Relaxed crystal structures

YPt2 (Cmcm), relaxed in r2SCAN:
{"group": "Cmcm", "cell": {"a": 4.375, "b": 9.445, "c": 5.597}, "sites": [["Y", "4c", 0, 0.3019, 0.25], ["Pt", "4a", 0, 0, 0], ["Pt", "4c", 0, 0.6003, 0.25]]}

Y2Pt3 (Immm), relaxed in r2SCAN:
{"group": "Immm", "cell": {"a": 7.758, "b": 6.587, "c": 4.046}, "sites": [["Y", "4f", 0.2224, 0.5, 0], ["Pt", "2a", 0, 0, 0], ["Pt", "4h", 0, 0.2971, 0.5]]}

Y2PtP (P63/mmc), relaxed in r2SCAN:
{"group": "P6_3/mmc", "cell": {"a": 3.986, "c": 13.639}, "sites": [["Y", "4f", "1/3", "2/3", 0.1189], ["Pt", "2d", "1/3", "2/3", 0.75], ["P", "2a", 0, 0, 0]]}
